Relaxed structures from a DFT study of interstitial H near the interface of Al2O3 on 4H-SiC(0001)

They can include metastable forms and reference structures, such as a clean host or a free molecule. Learned potentials proposed many of the starting structures, and made any amorphous part.

A periodic cell (Al100C150H9O162Si150, charge -1), relaxed in HSE06:
571
Lattice="10.6706 11.0892 0 -11.5242 11.0892 0 0.2194 0.2714 24.2736" pbc="T T T"
C -3.357 11.876 0.129
C 7.742 11.878 0.127
C -0.783 3.072 0.225
C -3.794 3.737 0.219
C -4.623 6.647 0.232
C 0.421 8.204 0.195
C -5.522 9.618 0.188
C 5.583 9.62 0.173
C -1.207 14.162 0.229
C -4.219 14.826 0.219
C -7.251 15.512 0.171
C 3.845 15.519 0.185
C -5.037 17.739 0.215
C 0.001 19.289 0.214
C 0.047 0.084 0.294
C -7.678 7.508 0.284
C 3.423 7.504 0.265
C -2.431 8.904 0.255
C -8.52 10.472 0.281
C 2.576 10.47 0.26
C -0.377 11.168 0.294
C -6.36 12.596 0.323
C 4.738 12.598 0.322
C -2.855 19.993 0.258
C 2.206 2.334 0.381
C 1.281 5.222 0.354
C -1.647 5.97 0.431
C 1.778 13.416 0.375
C 0.856 16.316 0.372
C -2.069 17.058 0.432
Si -2.499 2.511 0.798
Si -6.368 6.183 0.776
Si 4.742 6.174 0.758
Si -4.213 8.392 0.799
Si 6.88 8.391 0.809
Si -5.049 11.345 0.813
Si 6.049 11.342 0.811
Si -2.927 13.601 0.799
Si 0.452 1.834 0.892
Si -3.374 5.44 0.911
Si 1.684 7.002 0.851
Si -7.187 9.203 0.911
Si 3.914 9.208 0.888
Si -10.234 9.892 0.891
Si 0.87 9.884 0.899
Si -2.103 10.67 0.863
Si 8.991 10.671 0.863
Si 0.024 12.916 0.891
Si 5.171 14.348 0.853
Si -5.928 14.35 0.851
Si -3.801 16.532 0.908
Si 1.267 18.096 0.875
Si 2.63 4.057 1.022
Si -1.191 7.693 0.991
Si 3.053 12.147 0.987
Si -8.044 12.157 0.994
Si 2.199 15.134 1.007
Si -1.622 18.781 0.996
Si -0.396 4.733 1.057
Si -0.825 15.82 1.061
C -2.505 2.514 2.728
C -6.37 6.219 2.711
C 4.77 6.177 2.653
C 1.684 6.943 2.722
C -4.203 8.431 2.717
C 6.875 8.424 2.724
C 3.891 9.251 2.731
C -5.061 11.374 2.73
C 6.041 11.385 2.728
C -2.929 13.601 2.729
C 0.485 1.8 2.784
C -3.374 5.463 2.794
C -1.235 7.701 2.845
C -7.216 9.2 2.783
C -10.191 9.919 2.781
C 0.926 9.897 2.786
C -2.079 10.657 2.759
C 9.012 10.66 2.759
C -8.059 12.145 2.836
C 3.036 12.15 2.829
C 0.06 12.882 2.783
C -5.925 14.341 2.754
C 5.169 14.352 2.756
C -3.789 16.55 2.792
C 1.315 18.051 2.779
C -1.653 18.788 2.849
C 2.619 4.05 2.863
C -0.393 4.727 2.886
C 2.183 15.11 2.852
C -0.809 15.821 2.89
Si -1.234 1.295 3.395
Si -2.107 4.224 3.433
Si -5.086 4.989 3.39
Si 3.069 5.867 3.438
Si 0.045 6.468 3.447
Si -2.946 7.198 3.408
Si -5.92 7.943 3.36
Si 5.079 7.91 3.379
Si 2.252 8.609 3.428
Si -8.92 8.686 3.413
Si -0.786 9.431 3.416
Si 7.299 10.14 3.375
Si -3.785 10.153 3.379
Si -6.761 10.908 3.416
Si 4.339 10.912 3.401
Si -9.775 11.644 3.42
Si 1.325 11.62 3.416
Si -1.659 12.381 3.394
Si -4.639 13.107 3.366
Si 6.462 13.108 3.366
Si -7.627 13.891 3.435
Si 3.477 13.872 3.435
Si -2.532 15.316 3.433
Si -5.508 16.073 3.374
Si 2.612 16.843 3.418
Si -3.388 18.293 3.405
Si -1.235 20.523 3.419
Si 0.92 3.517 3.46
Si 0.479 14.588 3.463
Si -0.376 17.561 3.463
H 3.473 7.448 3.995
C -1.232 1.295 5.296
C 0.907 3.502 5.339
C -2.096 4.238 5.319
C 3.036 5.717 5.336
C 0.052 6.465 5.33
C -2.945 7.205 5.3
C -5.925 7.943 5.271
C 5.193 7.948 5.295
C -8.913 8.682 5.306
C 2.172 8.691 5.326
C -0.805 9.434 5.307
C -3.792 10.156 5.28
C 7.308 10.158 5.28
C -6.774 10.9 5.303
C 4.323 10.903 5.295
C -9.769 11.639 5.309
C 1.328 11.64 5.308
C -1.658 12.384 5.295
C -4.645 13.112 5.276
C 6.452 13.114 5.275
C -7.625 13.859 5.321
C 3.471 13.863 5.319
C 0.482 14.593 5.338
C -2.52 15.328 5.32
C -5.507 16.079 5.282
C 5.589 16.081 5.289
C 2.614 16.827 5.311
C -0.372 17.555 5.338
C -3.367 18.294 5.301
C -1.229 20.523 5.307
Si 0.475 1.78 5.935
Si 2.616 4.002 5.944
Si -0.379 4.739 5.94
Si -3.372 5.481 5.921
Si -6.35 6.226 5.923
Si 4.745 6.227 5.927
Si 1.763 6.958 5.947
Si -1.232 7.704 5.922
Si -4.222 8.436 5.916
Si 6.88 8.438 5.923
Si -7.202 9.174 5.92
Si 3.895 9.171 5.923
Si 0.903 9.914 5.934
Si -2.088 10.658 5.916
Si 9.006 10.66 5.916
Si -5.068 11.389 5.912
Si 6.028 11.386 5.908
Si -8.058 12.134 5.924
Si 3.04 12.129 5.92
Si 0.051 12.865 5.935
Si -2.948 13.605 5.924
Si 8.149 13.606 5.925
Si -5.915 14.357 5.914
Si 5.183 14.353 5.917
Si 2.191 15.096 5.937
Si -0.809 15.826 5.943
Si -3.802 16.571 5.918
Si 1.334 18.049 5.945
Si -1.663 18.794 5.926
Si 0.478 21.003 5.93
C 0.481 1.775 7.821
C 2.616 3.997 7.833
C -0.379 4.736 7.826
C -3.362 5.488 7.804
C 4.751 6.223 7.821
C 1.757 6.95 7.835
C -1.233 7.708 7.803
C -4.226 8.437 7.805
C 6.877 8.439 7.815
C -7.208 9.175 7.817
C 3.891 9.178 7.823
C 0.906 9.909 7.822
C -2.091 10.661 7.803
C 9.007 10.66 7.804
C -5.078 11.385 7.799
C 6.02 11.385 7.798
C -8.059 12.133 7.809
C 3.039 12.134 7.807
C 0.054 12.866 7.82
C -2.952 13.608 7.815
C 8.146 13.607 7.815
C -5.911 14.359 7.806
C 5.187 14.359 7.806
C 2.19 15.093 7.823
C -0.806 15.826 7.826
C -3.788 16.577 7.804
C 4.322 17.314 7.813
C 1.334 18.04 7.829
C -1.658 18.797 7.805
C 0.483 20.994 7.816
Si -0.813 3.003 8.432
Si -1.656 5.989 8.44
Si -2.519 8.933 8.434
Si 8.579 8.934 8.439
Si -8.486 10.415 8.45
Si -0.375 11.134 8.435
Si -3.384 11.879 8.436
Si 7.713 11.879 8.436
Si -6.347 12.631 8.421
Si 4.751 12.629 8.42
Si -9.331 13.365 8.449
Si 1.767 13.365 8.444
Si -1.241 14.092 8.433
Si -7.196 15.586 8.439
Si 3.903 15.586 8.436
Si -2.086 17.078 8.441
Si 0.047 19.268 8.448
Si -0.801 22.222 8.432
Si 1.331 5.224 8.46
Si -4.637 6.711 8.451
Si 3.465 7.452 8.453
Si 0.474 8.18 8.45
Si -5.501 9.663 8.455
Si 5.598 9.663 8.458
Si 2.61 10.414 8.451
Si -4.211 14.869 8.452
Si 6.888 14.868 8.452
Si 0.904 16.314 8.458
Si -5.064 17.801 8.454
Si 3.039 18.54 8.452
C -0.827 2.988 10.313
C -1.64 6.006 10.313
C -4.632 6.707 10.335
C 0.482 8.167 10.346
C -2.526 8.941 10.313
C 8.574 8.941 10.317
C -0.371 11.121 10.318
C -3.408 11.874 10.333
C 7.691 11.873 10.334
C -6.347 12.644 10.294
C 4.751 12.644 10.293
C -1.254 14.078 10.313
C -7.194 15.579 10.335
C 3.904 15.58 10.331
C -2.067 17.095 10.313
C -5.057 17.795 10.341
C 3.029 18.535 10.349
C 0.057 19.255 10.343
C -0.796 22.207 10.315
C 1.328 5.207 10.369
C 3.455 7.447 10.353
C -5.513 9.656 10.362
C 5.586 9.657 10.367
C -8.487 10.428 10.356
C 2.609 10.43 10.359
C -9.326 13.37 10.36
C 1.772 13.373 10.355
C -4.199 14.891 10.369
C 6.898 14.891 10.369
C 0.902 16.297 10.364
Si 0.473 1.763 10.896
Si 2.628 4.006 10.944
Si -0.411 4.728 10.938
Si 4.764 6.222 10.94
Si 0.906 9.886 10.95
Si -2.101 10.659 10.902
Si 8.998 10.659 10.902
Si 0.047 12.854 10.896
Si -2.97 13.595 10.893
Si 8.129 13.595 10.893
Si -5.899 14.359 10.915
Si 5.199 14.358 10.913
Si 2.202 15.096 10.942
Si -0.837 15.817 10.936
Si 4.338 17.312 10.937
Si 0.48 20.973 10.947
Si -3.31 5.548 11.03
Si 1.752 6.923 10.965
Si -1.241 7.727 10.956
Si -4.223 8.424 10.991
Si 6.875 8.424 10.995
Si -7.221 9.168 10.952
Si 3.876 9.169 10.954
Si -5.123 11.385 10.974
Si 5.976 11.386 10.976
Si -8.034 12.159 10.957
Si 3.064 12.16 10.956
Si -3.736 16.636 11.032
Si 1.326 18.012 10.963
Si -1.667 18.816 10.957
H 0.492 1.715 12.372
H 4.732 6.194 12.432
H 0.071 12.811 12.371
H 4.308 17.284 12.428
O -0.528 4.66 12.52
O -2.025 10.738 12.536
O 9.076 10.738 12.536
O -0.949 15.749 12.519
O 2.788 4.022 12.628
O 1.835 6.879 12.63
O -1.353 7.905 12.61
O -4.187 8.29 12.59
O 6.915 8.289 12.593
O -7.347 9.26 12.606
O 3.752 9.264 12.608
O 0.886 9.688 12.595
O -5.351 11.433 12.604
O 5.748 11.442 12.607
O -7.886 12.253 12.635
O 3.211 12.257 12.634
O -3.087 13.532 12.557
O 8.012 13.532 12.557
O -5.903 14.286 12.589
O 5.194 14.288 12.587
O 2.362 15.114 12.624
O 1.41 17.967 12.627
O -1.775 18.992 12.611
O 0.461 20.774 12.592
O -3.101 5.719 12.658
O -3.52 16.803 12.661
Al -2.985 7.43 13.547
Al -6.855 10.833 13.469
Al 4.242 10.836 13.47
Al -7.488 14.008 13.547
Al 3.611 14.009 13.545
Al -3.407 18.519 13.549
Al -1.734 4.093 13.659
Al 2.012 8.494 13.667
Al -0.94 9.442 13.681
Al -1.965 12.137 13.743
Al 9.136 12.133 13.744
Al -4.614 13.458 13.749
Al 6.483 13.452 13.745
Al -2.162 15.19 13.656
Al 1.586 19.583 13.665
Al -1.362 20.53 13.681
Al 2.554 5.423 13.928
Al 2.126 16.511 13.928
O -0.769 2.613 14.134
O -1.199 13.705 14.133
O -0.633 11.119 14.411
O 10.47 11.118 14.41
O -3.353 3.774 14.582
O -2.401 8.906 14.612
O -8.379 10.14 14.595
O 2.718 10.14 14.597
O -3.569 12.121 14.599
O 7.531 12.119 14.599
O -6.379 13.056 14.635
O 4.717 13.055 14.634
O -3.78 14.866 14.583
O -2.823 19.996 14.612
O 3.937 4.399 14.727
O 2.874 7.085 14.724
O 3.509 15.488 14.726
O 2.447 18.174 14.722
O 0.477 8.793 14.774
O 0.053 19.88 14.773
Al -10.017 11.032 14.877
Al 1.076 11.03 14.873
O -9.509 12.746 14.891
O 1.582 12.744 14.892
O 1.269 4.543 14.955
O 0.842 15.632 14.955
O -1.75 16.306 15.05
Al 0.705 2.791 15.057
O -1.323 5.211 15.053
O -5.957 10.484 15.139
O 5.14 10.485 15.14
Al 0.274 13.881 15.058
O -3.459 6.819 15.235
O -3.886 17.91 15.235
Al -3.131 5.138 15.717
Al -3.558 16.23 15.718
Al -4.416 11.19 15.779
Al 6.682 11.19 15.778
Al 0.146 5.482 15.977
Al -0.282 16.572 15.977
Al -7.284 9.623 16.064
Al 3.814 9.622 16.065
Al -2.946 8.385 16.217
Al -6.785 12.466 16.238
Al 4.312 12.466 16.238
Al -3.373 19.476 16.217
Al -7.085 15.48 16.416
Al 4.012 15.479 16.414
Al 2.835 7.166 16.481
Al 2.407 18.255 16.479
O -0.142 2.393 16.637
O 0.967 6.895 16.609
Al 0.37 8.623 16.602
O -10.521 10.675 16.628
O 0.573 10.672 16.626
O -0.574 13.485 16.639
O 0.541 17.984 16.61
Al -0.056 19.712 16.6
O -6.574 8.013 16.825
O 4.522 8.012 16.825
O -8.794 8.885 16.843
O 2.304 8.886 16.848
O -5.301 15.464 16.76
O 5.797 15.463 16.76
O -3.735 10.017 16.892
O 7.364 10.018 16.89
O -5.127 12.476 16.892
O 5.971 12.477 16.891
O -7.633 11.126 17.024
O 3.463 11.127 17.023
O -7.478 13.861 17.133
O 3.618 13.861 17.132
O -1.395 8.462 17.153
O -1.82 19.552 17.152
O -2.21 5.07 17.316
O 3.247 5.535 17.262
O -2.634 16.165 17.315
O 2.822 16.625 17.261
Al 0.231 0.95 17.572
O 0.349 4.706 17.636
Al -0.199 12.037 17.563
O -0.078 15.796 17.634
O -3.811 7.45 17.71
Al -4.682 14.039 17.7
Al 6.419 14.039 17.7
O -4.239 18.542 17.709
Al -1.059 3.57 17.752
Al -1.489 14.665 17.755
Al -9.181 10.439 17.858
Al 1.915 10.445 17.856
O -2.999 13.727 18.092
O 8.101 13.724 18.094
Al -5.473 7.786 18.204
Al 5.622 7.784 18.207
Al 1.881 5.165 18.418
Al -2.465 6.478 18.36
O -9.681 12.182 18.385
O 1.411 12.189 18.378
Al 1.453 16.256 18.415
Al -2.888 17.574 18.359
O -1.449 11.236 18.539
O 9.651 11.226 18.538
O 0.578 9.06 18.625
Al -8.247 13.196 18.576
Al 2.847 13.198 18.575
O 0.154 20.154 18.627
Al -3.968 10.315 18.681
Al 7.125 10.313 18.679
O -5.549 9.485 18.891
O 5.544 9.487 18.883
Al -1.199 9.062 18.982
Al -1.627 20.164 18.98
O -0.46 2.607 19.226
O 2.375 3.549 19.201
O -0.899 13.717 19.24
O 1.945 14.642 19.202
O -8.394 9.984 19.344
O 2.691 10.002 19.349
O -1.285 7.236 19.421
Al 8.719 12.547 19.4
Al -2.381 12.555 19.401
O -5.368 14.555 19.365
O 5.73 14.553 19.364
O -1.705 18.33 19.418
O -5.742 6.465 19.518
O 5.357 6.464 19.518
O -4.152 11.902 19.543
O 6.946 11.902 19.542
O -6.924 12.275 19.482
O 4.171 12.277 19.481
O -2.904 9.305 19.614
O 8.189 9.303 19.61
O 1.693 6.431 19.683
Al -6.788 10.467 19.68
Al 4.305 10.464 19.679
O 1.269 17.519 19.683
O -2.972 5.514 19.765
Al 1.783 8.419 19.838
O -3.394 16.605 19.761
Al 1.35 19.51 19.846
Al -4.628 5.12 19.952
Al -5.051 16.213 19.951
Al 1.01 2.833 20.117
Al 0.578 13.931 20.12
Al 5.479 13.144 20.463
Al -5.621 13.151 20.466
O -7.73 8.121 20.626
O 3.388 8.134 20.595
Al -1.673 6.29 20.929
Al -2.093 17.382 20.923
O -0.891 9.702 20.965
O 1.079 12.462 21.05
O -1.321 20.796 20.954
Al -6.673 6.89 21.069
Al 4.423 6.896 21.076
O -10.011 12.456 21.053
O 0.666 4.176 21.186
O -1.917 12.249 21.203
O 9.186 12.253 21.203
O 0.252 15.27 21.2
Al 1.497 5.807 21.43
Al -2.584 9.192 21.418
Al 8.518 9.191 21.412
O -6.593 10.319 21.442
O 4.512 10.325 21.439
Al 1.078 16.9 21.432
O 1.37 9.073 21.519
Al -0.381 11.357 21.505
Al 10.72 11.354 21.504
O 0.936 20.185 21.529
O 3.417 5.47 21.605
O -7.116 13.642 21.611
O 3.984 13.646 21.611
O 2.995 16.558 21.611
O -0.082 6.841 21.733
O -2.823 7.401 21.711
O -0.498 17.936 21.731
O -3.238 18.493 21.704
O -4.654 5.148 21.786
O 5.737 7.879 21.848
O -4.326 13.432 21.792
O 6.772 13.429 21.791
O -5.072 16.241 21.782
O -5.374 7.874 21.862
O -1.856 4.694 22.016
Al 3.025 9.331 22.044
O -3.84 10.361 21.968
O 7.268 10.364 21.961
O -2.277 15.787 22.016
Al -8.077 9.328 22.056
Al -8.549 12.53 22.146
Al 2.545 12.535 22.136
Al -3.274 12.033 22.388
Al 7.828 12.032 22.387
Al -3.444 3.956 22.528
Al -0.012 8.528 22.532
Al -5.352 9.593 22.499
Al 5.755 9.594 22.492
Al -3.869 15.051 22.529
Al -0.437 19.614 22.542
Al -4.214 6.785 22.579
Al -7.599 15.153 22.631
Al 3.509 15.153 22.631
Al -4.63 17.881 22.57
Al -0.262 4.209 22.741
Al -0.687 15.308 22.747
O 2.742 10.965 23.031
O 3.537 8.046 23.12
O -7.569 8.054 23.146
O -1.751 9.146 23.128
O -8.341 10.96 23.052
O -2.166 20.232 23.129
O 2.602 2.812 23.197
O 1.224 5.244 23.216
O -11.142 11.435 23.154
O -0.052 11.442 23.153
O 2.177 13.908 23.192
O 0.798 16.356 23.231
H -6.168 12.861 23.504
H 4.933 12.864 23.503
H -1.375 6.287 23.617
H -1.797 17.379 23.618
